Relaxed crystal structures

Sr4Au3Zn (Pmm2), relaxed in r2SCAN:
{"group": "Pmm2", "cell": {"a": 4.386, "b": 4.632, "c": 11.754}, "sites": [["Sr", "1a", 0, 0, 0], ["Sr", "1b", 0, 0.5, 0.287], ["Sr", "1c", 0.5, 0, 0.5036], ["Sr", "1d", 0.5, 0.5, 0.7774], ["Au", "1a", 0, 0, 0.7197], ["Au", "1b", 0, 0.5, 0.5644], ["Au", "1c", 0.5, 0, 0.2043], ["Zn", "1d", 0.5, 0.5, 0.0821]]}

Ag2Au8In (C2/m), relaxed in r2SCAN:
{"group": "C2/m", "cell": {"a": 15.002, "b": 4.15, "c": 6.514, "beta": 105.19}, "sites": [["In", "2a", 0, 0, 0], ["Au", "4i", 0.1827, 0, 0.9089], ["Au", "4i", 0.3618, 0, 0.8183], ["Au", "4i", 0.5468, 0, 0.7242], ["Ag", "4i", 0.7257, 0, 0.6334], ["Au", "4i", 0.9076, 0, 0.5498]]}

CsAu2In5 (Immm), relaxed in r2SCAN:
{"group": "Immm", "cell": {"a": 4.644, "b": 8.124, "c": 11.463}, "sites": [["Cs", "2a", 0, 0, 0], ["Au", "4j", 0.5, 0, 0.2624], ["In", "2d", 0.5, 0, 0.5], ["In", "8l", 0, 0.1925, 0.3469]]}

LaAu5Zn (I-4m2), relaxed in r2SCAN:
{"group": "I-4m2", "cell": {"a": 7.168, "c": 5.338}, "sites": [["La", "2a", 0, 0, 0], ["Au", "2c", 0, 0.5, 0.25], ["Au", "8g", 0.3041, 0.3041, 0], ["Zn", "2d", 0, 0.5, 0.75]]}

LaAu5Zn (Pnma), relaxed in r2SCAN:
{"group": "Pnma", "cell": {"a": 8.722, "b": 5.58, "c": 11.313}, "sites": [["La", "4c", 0.2601, 0.25, 0.5686], ["Au", "8d", 0.08, 0.5016, 0.3084], ["Au", "4c", 0.1312, 0.25, 0.849], ["Zn", "4c", 0.3309, 0.25, 0.2572], ["Au", "4c", 0.0572, 0.25, 0.0863], ["Au", "4c", 0.3879, 0.25, 0.0236]]}

Au2PbSb (P-6m2), relaxed in r2SCAN:
{"group": "P-6m2", "cell": {"a": 4.511, "c": 5.596}, "sites": [["Au", "2g", 0, 0, 0.254], ["Pb", "1c", "1/3", "2/3", 0], ["Sb", "1f", "2/3", "1/3", 0.5]]}
